Relaxed point defects in Mo2V2O11 (P-1)

Each is one defect in a periodic cell, named by the atoms that it adds and removes. Nearby atoms may have rearranged, and its site needn't be the most stable one. Unless it was free, the lattice is the bulk crystal's, which may come from another functional.

One interstitial Cu atom (CuMo10O55V10, net moment 1 μB), relaxed in r2SCAN with the lattice free:
76
Lattice="1.0637 -7.3073 4.1248 0.5066 -3.5939 -8.351 14.36 -7.1369 -12.5489" pbc="T T T"
O 15.367 -14.35 -16.778
O 13.199 -12.854 -16.765
O 12.749 -9.218 -16.744
Mo 13.086 -11.02 -16.371
O 13.606 -14.661 -14.688
O 13.088 -11.032 -14.678
O 9.032 -7.941 -14.604
V 9.521 -11.614 -13.095
V 9.005 -7.925 -13.027
O 11.693 -14.95 -12.66
O 13.296 -12.877 -12.592
O 11.174 -11.366 -12.638
O 14.883 -10.765 -12.571
O 12.715 -9.234 -12.573
O 7.088 -8.227 -12.572
O 10.647 -7.64 -12.557
O 8.993 -9.794 -12.485
Mo 13.564 -14.693 -12.245
Mo 13.046 -11.048 -12.227
Mo 12.541 -7.403 -12.196
V 6.409 -6.471 -12.115
O 13.553 -14.707 -10.551
O 6.921 -10.101 -10.643
O 13.011 -11.059 -10.532
Cu 9.091 -9.781 -10.53
O 12.542 -7.42 -10.501
O 6.387 -6.518 -10.536
O 9.554 -11.625 -10.373
O 8.99 -7.888 -10.349
V 9.524 -11.714 -8.72
V 8.983 -7.796 -8.69
Mo 2.859 -6.967 -8.72
O 8.892 -9.821 -8.557
O 9.425 -13.495 -8.448
O 13.308 -12.876 -8.419
O 5.29 -10.344 -8.395
O 8.358 -6.139 -8.404
O 2.665 -5.133 -8.362
O 7.619 -11.882 -8.324
O 11.167 -11.395 -8.329
O 7.084 -8.205 -8.29
O 10.645 -7.648 -8.346
O 4.752 -6.696 -8.306
O 6.541 -4.572 -8.336
Mo 13.047 -11.07 -8.027
V 6.932 -10.098 -7.958
V 6.402 -6.442 -7.905
O 6.945 -10.117 -6.377
O 9.499 -11.605 -6.311
O 3.406 -10.622 -6.288
O 9.002 -7.935 -6.332
O 2.815 -6.982 -6.285
O 6.444 -6.432 -6.314
O 2.337 -3.338 -6.25
V 9.509 -11.568 -4.721
Mo 3.412 -10.63 -4.595
Mo 2.814 -6.996 -4.593
Mo 2.374 -3.348 -4.557
O 8.899 -9.834 -4.338
O 7.108 -8.217 -4.26
O 4.73 -6.748 -4.256
O 5.278 -10.325 -4.225
O 3.135 -8.798 -4.221
O 2.677 -5.168 -4.19
O 0.534 -3.646 -4.181
O 4.25 -3.095 -4.217
V 6.365 -6.502 -3.906
V 6.959 -10.115 -3.838
O 6.978 -10.091 -2.258
O 2.863 -7.013 -2.09
O 2.375 -3.368 -2.062
Mo 2.87 -7.018 -0.397
O 3.209 -8.846 -0.039
O 1.06 -7.3 -0.03
O 2.672 -5.196 -0.021
O 0.003 -0.021 -0.017
